Relaxed crystal structures

Sc5Se4 (I4/m), no spin, relaxed in r2SCAN+rVV10:
{"group": "I4/m", "cell": {"a": 8.446, "c": 5.373}, "sites": [["Sc", "2b", 0, 0, 0.5], ["Sc", "8h", 0.2967, 0.1013, 0], ["Se", "8h", 0.1995, 0.4028, 0]]}

Sc3Se4 (C2/m), relaxed in r2SCAN+rVV10:
{"group": "C2/m", "cell": {"a": 12.705, "b": 3.825, "c": 6.619, "beta": 100.91}, "sites": [["Sc", "2d", 0, 0.5, 0.5], ["Sc", "4i", 0.7494, 0, 0.2438], ["Se", "4i", 0.124, 0, 0.3724], ["Se", "4i", 0.3746, 0, 0.1284]]}

Sc4Se3S (Pm-3m), no spin, relaxed in r2SCAN+rVV10:
{"group": "Pm-3m", "cell": {"a": 5.384}, "sites": [["S", "1a", 0, 0, 0], ["Se", "3c", 0, 0.5, 0.5], ["Sc", "3d", 0.5, 0, 0], ["Sc", "1b", 0.5, 0.5, 0.5]]}

Sc3SeS2 (Immm), relaxed in r2SCAN+rVV10:
{"group": "Immm", "cell": {"a": 3.729, "b": 5.275, "c": 11.217}, "sites": [["Sc", "2a", 0, 0, 0], ["Sc", "4i", 0, 0, 0.3197], ["Se", "2d", 0.5, 0, 0.5], ["S", "4j", 0.5, 0, 0.1632]]}

Sc8Se3S4 (C2/m), relaxed in r2SCAN+rVV10:
{"group": "C2/m", "cell": {"a": 10.526, "b": 10.552, "c": 7.452, "beta": 135.03}, "sites": [["Sc", "4g", 0, 0.2635, 0], ["Sc", "4h", 0, 0.2582, 0.5], ["Sc", "4i", 0.2651, 0, 0.0125], ["Sc", "4i", 0.2677, 0, 0.5199], ["Se", "2a", 0, 0, 0], ["Se", "4f", 0.25, 0.25, 0.5], ["S", "2b", 0, 0.5, 0], ["S", "2d", 0, 0.5, 0.5], ["S", "4e", 0.25, 0.25, 0]]}

Sc4SeS2 (R-3m), relaxed in r2SCAN+rVV10:
{"group": "R-3m", "cell": {"a": 3.652, "c": 35.66}, "sites": [["Sc", "6c", 0, 0, 0.1303], ["Sc", "6c", 0, 0, 0.2842], ["Se", "3a", 0, 0, 0], ["S", "6c", 0, 0, 0.4223]]}
